Relaxed structures: P-3c1 Mg4Nb2O9(0001) on P-3m1 CaMg2N2(0001)

3 cells of Mg4Nb2O9(0001) on 7 of CaMg2N2(0001), with [1-100] along [5-4-10]; the film is strained by +4.8% and +4.8% in the plane and −2.4% along its normal. The learned potential PET-MAD placed the film on the substrate, for up to three pairs of terminations. DFT then relaxed up to 6 Å on each side of the interface, with the rest of the substrate held and the rest of the film rigid, and the same atoms of each slab alone.

The interface (21 Ca, 78 Mg, 42 N, 18 Nb and 81 O atoms), relaxed in r2SCAN+rVV10:
240
Lattice="-1.7616 9.1534 0 -7.0463 -6.1023 0 0 0 50.4" pbc="T T F"
Mg -7.046 -2.032 6.746
Mg -3.523 -2.032 6.746
Mg -5.285 1.019 6.746
Mg -1.761 1.019 6.746
Mg -7.046 4.07 6.746
Mg -3.523 4.07 6.746
Mg -1.761 7.121 6.746
N -7.046 -4.067 7.337
N -5.284 -1.016 7.337
N -1.761 -1.016 7.337
N -7.046 2.035 7.337
N -3.522 2.035 7.337
N -5.284 5.086 7.337
N -1.761 5.086 7.337
Ca -5.278 -3.047 8.939
Ca -7.04 0.004 8.939
Ca -3.516 0.004 8.939
Ca -8.801 3.055 8.939
Ca -5.278 3.055 8.939
Ca -1.755 3.055 8.939
Ca -3.516 6.106 8.939
N -7.045 -2.035 10.565
N -3.522 -2.034 10.565
N -5.284 1.017 10.565
N -1.761 1.017 10.565
N -7.045 4.068 10.565
N -3.522 4.068 10.565
N -1.761 7.119 10.565
Mg -7.046 -4.068 11.11
Mg -5.284 -1.017 11.11
Mg -1.761 -1.017 11.11
Mg -7.046 2.034 11.11
Mg -3.522 2.034 11.11
Mg -5.284 5.085 11.11
Mg -1.761 5.085 11.11
Mg -7.046 -2.034 12.799
Mg -3.523 -2.034 12.799
Mg -5.285 1.017 12.799
Mg -1.762 1.017 12.799
Mg -7.046 4.068 12.799
Mg -3.523 4.068 12.799
Mg -1.762 7.119 12.799
N -7.046 -4.068 13.357
N -5.285 -1.017 13.357
N -1.762 -1.017 13.357
N -7.046 2.034 13.357
N -3.523 2.034 13.357
N -5.285 5.085 13.357
N -1.762 5.085 13.357
Ca -5.285 -3.051 14.974
Ca -7.046 0 14.974
Ca -3.523 0 14.974
Ca 0 0 14.974
Ca -5.285 3.051 14.974
Ca -1.762 3.051 14.974
Ca -3.523 6.102 14.974
N -7.046 -2.034 16.591
N -3.523 -2.034 16.591
N -5.285 1.017 16.591
N -1.762 1.017 16.591
N -7.046 4.068 16.591
N -3.523 4.068 16.591
N -1.762 7.119 16.591
Mg -7.046 -4.068 17.149
Mg -5.285 -1.017 17.149
Mg -1.762 -1.017 17.149
Mg -7.046 2.034 17.149
Mg -3.523 2.034 17.149
Mg -5.285 5.085 17.149
Mg -1.762 5.085 17.149
Mg -3.538 -2.058 18.836
Mg -7.044 -2.03 18.845
Mg -5.298 1.042 18.836
Mg -1.733 1.017 18.836
Mg -3.521 4.065 18.845
Mg -1.766 7.119 18.845
Mg -7.046 4.068 18.856
N -7.041 -4.055 19.41
N -5.3 -1.008 19.376
N -1.762 -1.035 19.376
N -7.06 2.032 19.41
N -3.507 2.043 19.376
N -5.276 5.074 19.41
N -1.761 5.085 19.465
Ca -3.523 0 20.841
Ca -7.005 0.034 21.019
Ca -1.753 2.999 21.019
Ca -3.572 6.121 21.019
Ca -5.294 -3.07 21.058
Ca -8.787 3.053 21.058
Ca -5.297 3.069 21.057
N -3.514 -2.035 22.382
N -5.29 1.011 22.382
N -1.765 1.025 22.382
N -7.046 4.069 22.587
N -6.955 -2.041 22.919
N -3.574 3.994 22.919
N -1.801 7.202 22.919
Mg -5.072 -0.901 23.136
Mg -1.967 -0.89 23.137
Mg -3.529 1.793 23.137
Mg -7.093 -4.212 23.308
Mg -6.897 2.065 23.308
Mg -1.761 5.086 23.282
Mg -5.386 5.199 23.308
Mg -6.483 -2.042 24.946
Mg -3.812 3.586 24.945
Mg -2.035 7.612 24.945
O -4.625 -1.243 25.233
O -1.895 -0.333 25.233
O -4.049 1.577 25.233
O -6.622 -3.961 25.494
O -7.35 2.349 25.494
O -5.404 4.665 25.494
O -7.297 -0.352 25.617
O -1.942 3.446 25.617
O -3.092 6.063 25.617
Nb -3.523 0.001 26.117
Nb -7.046 4.069 26.232
Nb -1.762 5.086 26.509
Mg -6.537 1.041 27.013
Mg -1.115 2.092 27.013
Mg -4.678 6.024 27.013
O -2.593 -1.209 27.742
O -5.037 -0.198 27.742
O -2.939 1.412 27.743
O -6.781 -5.397 27.759
O -4.807 -3.631 27.76
O -6.026 2.93 27.76
O -7.751 -2.173 27.898
O -3.292 4.75 27.898
O -1.287 6.58 27.898
Mg -5.822 -2.001 28.577
Mg -4.107 2.994 28.578
Mg -2.4 8.164 28.578
Nb -3.523 0.002 29.222
Nb -7.046 4.07 29.279
Nb -1.761 5.087 29.391
O -6.327 -3.658 30.054
O -4.238 -1.614 30.053
O -7.051 -0.827 30.055
O -1.766 0.19 30.055
O -4.565 1.428 30.054
O -7.761 2.454 30.053
O -2.477 3.471 30.053
O -5.29 4.258 30.055
O -2.804 6.513 30.054
Mg -6.459 1.019 30.946
Mg -1.174 2.036 30.946
Mg -4.698 6.104 30.946
Mg -5.872 -2.032 31.455
Mg -4.11 3.054 31.455
Mg -2.349 8.139 31.455
O -7.041 -5.271 32.347
O -4.571 -3.467 32.348
O -2.481 -1.425 32.346
O -5.279 -0.186 32.347
O -8.094 0.601 32.348
O -2.809 1.618 32.348
O -6.004 2.643 32.346
O -0.72 3.66 32.346
O -3.518 4.899 32.347
Nb -3.523 0.002 33.097
Nb -7.046 4.07 33.097
Nb -1.761 5.087 33.097
Mg -6.458 1.019 33.847
Mg -1.173 2.035 33.847
Mg -4.697 6.104 33.847
O -6.276 -3.928 34.6
O -4.029 -1.435 34.601
O -7.31 -0.737 34.601
O -2.026 0.28 34.601
O -4.515 1.157 34.6
O -7.552 2.633 34.601
O -2.267 3.65 34.601
O -5.549 4.348 34.601
O -2.753 6.243 34.6
Mg -5.871 -2.034 35.358
Mg -4.11 3.051 35.358
Mg -2.348 8.136 35.358
Nb -3.522 0.001 36.105
Nb -7.045 4.069 36.105
Nb -1.76 5.086 36.105
O -6.984 -5.557 36.859
O -4.845 -3.374 36.855
O -7.545 -2.25 36.859
O -2.26 -1.233 36.859
O -5.222 -0.472 36.859
O -3.084 1.711 36.855
O -5.783 2.835 36.859
O -3.461 4.613 36.859
O -1.322 6.796 36.855
Mg -6.458 1.02 37.751
Mg -1.173 2.037 37.751
Mg -4.696 6.105 37.751
Mg -5.87 -2.032 38.257
Mg -4.109 3.053 38.257
Mg -2.347 8.139 38.257
O -6.543 -3.846 39.153
O -3.96 -1.712 39.151
O -7.109 -0.539 39.15
O -1.824 0.479 39.15
O -4.782 1.239 39.153
O -7.483 2.356 39.151
O -2.199 3.373 39.151
O -5.347 4.547 39.15
O -3.02 6.324 39.153
Nb -3.523 0 39.931
Nb -7.046 4.068 39.931
Nb -1.761 5.085 39.931
Mg -6.459 1.019 40.552
Mg -1.174 2.037 40.552
Mg -4.697 6.105 40.552
O -6.806 -5.341 41.426
O -4.743 -3.634 41.427
O -2.535 -1.188 41.424
O -5.045 -0.255 41.426
O -8.266 0.434 41.427
O -2.982 1.451 41.427
O -6.059 2.881 41.424
O -0.774 3.898 41.424
O -3.283 4.83 41.426
Mg -5.866 -2.034 42.348
Mg -4.105 3.051 42.348
Mg -2.343 8.136 42.348
Nb -3.518 0 42.933
Nb -7.041 4.068 42.933
Nb -1.756 5.085 42.933
O -6.338 -3.705 43.649
O -4.185 -1.606 43.648
O -7.079 -0.795 43.649
O -1.794 0.222 43.649
O -4.576 1.38 43.649
O -7.708 2.462 43.648
O -2.423 3.479 43.648
O -5.317 4.29 43.649
O -2.815 6.466 43.649
Mg -6.455 1.016 43.7
Mg -1.171 2.033 43.7
Mg -4.694 6.101 43.7

The strained slab of P-3c1 Mg4Nb2O9(0001) alone (36 Mg, 18 Nb and 81 O atoms), relaxed in r2SCAN+rVV10:
135
Lattice="-1.7616 9.1534 0 -7.0463 -6.1023 0 0 0 32" pbc="T T F"
Mg -5.871 -2.032 6.886
Mg -4.109 3.053 6.886
Mg -2.348 8.138 6.886
O -6.493 -3.839 6.96
O -3.995 -1.667 6.959
O -7.125 -0.59 6.959
O -1.841 0.427 6.959
O -4.731 1.246 6.96
O -7.518 2.401 6.959
O -2.233 3.418 6.959
O -5.364 4.495 6.959
O -2.969 6.331 6.96
Nb -3.522 0.002 7.682
Nb -7.046 4.07 7.682
Nb -1.761 5.087 7.682
Mg -6.458 1.019 8.242
Mg -1.174 2.036 8.242
Mg -4.697 6.104 8.242
O -6.797 -5.406 9.182
O -4.809 -3.609 9.182
O -7.769 -2.163 9.183
O -2.485 -1.146 9.182
O -5.036 -0.321 9.182
O -3.047 1.476 9.182
O -6.008 2.922 9.182
O -3.274 4.764 9.182
O -1.286 6.561 9.182
Mg -5.871 -2.03 10.054
Mg -4.109 3.055 10.054
Mg -2.348 8.14 10.054
Nb -3.521 0.004 10.672
Nb -7.044 4.072 10.672
Nb -1.76 5.089 10.672
O -6.326 -3.655 11.451
O -4.237 -1.611 11.451
O -7.05 -0.825 11.453
O -1.765 0.192 11.453
O -4.564 1.43 11.451
O -7.76 2.457 11.451
O -2.475 3.474 11.451
O -5.288 4.261 11.453
O -2.802 6.515 11.451
Mg -6.458 1.022 12.343
Mg -1.173 2.039 12.343
Mg -4.696 6.107 12.343
Mg -5.87 -2.029 12.852
Mg -4.109 3.056 12.852
Mg -2.347 8.141 12.852
O -7.04 -5.269 13.745
O -4.57 -3.464 13.745
O -2.48 -1.423 13.743
O -5.278 -0.184 13.745
O -8.093 0.604 13.745
O -2.808 1.621 13.745
O -6.003 2.645 13.743
O -0.719 3.662 13.743
O -3.517 4.901 13.745
Nb -3.522 0.004 14.495
Nb -7.045 4.072 14.495
Nb -1.76 5.09 14.495
Mg -6.457 1.021 15.244
Mg -1.172 2.038 15.244
Mg -4.695 6.106 15.244
O -6.275 -3.925 15.998
O -4.027 -1.432 15.999
O -7.309 -0.734 15.999
O -2.024 0.282 15.999
O -4.513 1.16 15.998
O -7.55 2.636 15.999
O -2.266 3.653 15.999
O -5.547 4.351 15.999
O -2.752 6.245 15.998
Mg -5.87 -2.032 16.756
Mg -4.108 3.053 16.756
Mg -2.347 8.139 16.756
Nb -3.52 0.003 17.503
Nb -7.044 4.072 17.503
Nb -1.759 5.089 17.503
O -6.983 -5.555 18.257
O -4.844 -3.372 18.253
O -7.543 -2.247 18.256
O -2.259 -1.23 18.256
O -5.221 -0.47 18.257
O -3.083 1.713 18.253
O -5.782 2.838 18.256
O -3.46 4.616 18.257
O -1.321 6.799 18.253
Mg -6.456 1.022 19.148
Mg -1.172 2.039 19.148
Mg -4.695 6.107 19.148
Mg -5.869 -2.03 19.655
Mg -4.107 3.056 19.655
Mg -2.346 8.141 19.655
O -3.959 -1.71 20.548
O -7.107 -0.536 20.548
O -1.823 0.481 20.548
O -7.482 2.358 20.548
O -2.197 3.375 20.548
O -5.346 4.549 20.548
O -6.542 -3.844 20.551
O -4.78 1.242 20.551
O -3.019 6.327 20.551
Nb -3.521 0.003 21.329
Nb -7.044 4.071 21.329
Nb -1.76 5.088 21.329
Mg -6.457 1.022 21.95
Mg -1.173 2.039 21.95
Mg -4.696 6.107 21.95
O -6.805 -5.338 22.824
O -4.742 -3.632 22.825
O -2.534 -1.185 22.821
O -5.043 -0.253 22.824
O -8.265 0.436 22.825
O -2.98 1.453 22.825
O -6.057 2.883 22.821
O -0.772 3.9 22.821
O -3.282 4.832 22.824
Mg -5.865 -2.031 23.745
Mg -4.103 3.054 23.745
Mg -2.342 8.139 23.745
Nb -3.517 0.002 24.331
Nb -7.04 4.071 24.331
Nb -1.755 5.088 24.331
O -6.337 -3.702 25.047
O -4.183 -1.604 25.045
O -7.077 -0.792 25.047
O -1.793 0.225 25.047
O -4.575 1.383 25.047
O -7.707 2.464 25.045
O -2.422 3.481 25.045
O -5.316 4.293 25.047
O -2.813 6.468 25.047
Mg -6.454 1.018 25.097
Mg -1.169 2.035 25.097
Mg -4.692 6.103 25.097
